Relaxed structures: Fm-3m YH2(111) on Fm-3m CeO2(111)

1 cell of YH2(111) on 1 of CeO2(111), with [01-1] along [10-1]; the film is strained by +4.4% and +4.4% in the plane and −1.2% along its normal. The learned potential PET-MAD placed the film on the substrate, for up to three pairs of terminations. DFT then relaxed up to 6 Å on each side of the interface, with the rest of the substrate held and the rest of the film rigid, and the same atoms of each slab alone.

The interface (6 Ce, 8 H, 12 O and 4 Y atoms), relaxed in r2SCAN+rVV10:
30
Lattice="3.8341 0 0 -1.917 3.3204 0 0 0 43.2" pbc="T T F"
O 0.004 0.002 6.963
Ce 1.919 1.106 7.718
O 0.002 2.215 8.516
O 1.918 1.107 10.037
Ce -0.002 2.216 10.833
O 0 0 11.607
O 0 2.214 13.17
Ce 0 0 13.953
O 1.917 1.107 14.735
O 0 0 16.301
Ce 1.917 1.107 17.083
O 0 2.214 17.866
O 1.917 1.106 19.453
Ce 0 2.213 20.199
O 1.917 3.319 21.054
O 0 2.212 22.642
Ce -1.916 3.319 23.314
O 1.917 1.105 24.355
H -1.913 3.317 25.938
Y 1.921 1.103 26.488
H 0.005 2.209 27.179
H 1.918 1.104 28.81
Y 0.004 2.209 29.469
H -1.914 3.317 30.18
H -0.003 2.213 31.707
Y 1.917 3.319 32.423
H 1.915 1.105 33.15
H 1.912 3.315 34.73
Y 1.917 1.106 35.334
H -0.007 2.219 36.225

The strained slab of Fm-3m YH2(111) alone (8 H and 4 Y atoms), relaxed in r2SCAN+rVV10:
12
Lattice="3.8341 0 0 -1.917 3.3204 0 0 0 24" pbc="T T F"
H -1.898 3.31 6.781
Y 1.938 1.095 7.675
H 0.019 2.203 8.224
H 1.936 1.096 9.839
Y 0.016 2.204 10.513
H -1.899 3.31 11.253
H 0.013 2.205 12.765
Y -1.901 3.312 13.481
H 1.931 1.098 14.207
H -1.905 3.307 15.788
Y 1.934 1.098 16.391
H 0.009 2.212 17.282
